Crystal record: RaSe2 (C2/c)

This crystal was derived from RaS2 (C2/c; itself a constructed crystal) by replacing S by Se.

Method
Our DFT code relaxed the cell in r2SCAN, with our DFT code's soft PAW datasets, plane waves to 540 eV, Gaussian smearing of 0.02 eV. That geometry also served for the hybrid HSE06 (VASP) and LAK (VASP). A copy was also relaxed with PBEsol (our DFT code).

Computing times, on virtual CPUs of a shared AMD EPYC server
Method | k-points | One run
r2SCAN (our DFT code) | 6×6×3 | 1.7 min on 1 CPU
PBEsol (our DFT code) | 6×6×3 | 62 s on 1 CPU
LAK (VASP) | 6×6×3 | not given
mTASK (VASP) | 6×6×3 | not given
HSE06 (VASP) | 3×3×2 | not given
One run is the wall time to compute the 6-atom cell from scratch, at fixed geometry with those k-points, plus any analysis of its bands, orbitals and charges, which differs between methods.

Spin-orbit coupling is left out of the properties listed below, though the crystal holds Ra.

Properties
Property | Method and value
Band gap (eV) | r2SCAN gives 1.19, HSE06 gives 1.81, PBEsol gives 0.62, LAK gives 1.50
Formation energy (eV/atom) | r2SCAN gives −1.548, PBEsol gives −1.312
Volume per atom (Å³) | r2SCAN gives 36.40, PBEsol gives 34.33
Bulk modulus (GPa) | PBEsol gives 33
Harmonic-mean electron mass (m_e) | PBEsol gives 0.207
Shear modulus (GPa) | PBEsol gives 10

In r2SCAN the gap is nearly direct; the valence edge is mainly Se p; the conduction edge is mainly Se p. mTASK in the program VASP disagrees on the harmonic-mean electron mass, giving 0.322 m_e. The machine-learned potential PET-MAD-S 1.6 has no result, as it relaxes the parent to another structure.

Stability
At 0 K, r2SCAN finds no imaginary vibration at the zone centre.

Structure
The crystal is monoclinic (C2/c). Its primitive cell in POSCAR format:
RaSe2
1.0
5.6115 0.0448 -0.0635
3.2708 4.5599 -0.0635
-4.7786 -2.4773 8.6535
Se Ra
4 2
Direct
0.7315 0.5021 0.524
0.2685 0.4979 0.476
0.4979 0.2685 0.976
0.5021 0.7315 0.024
0.8833 0.1167 0.75
0.1167 0.8833 0.25

Ra has 8 Se at 3.38 to 3.49 Å.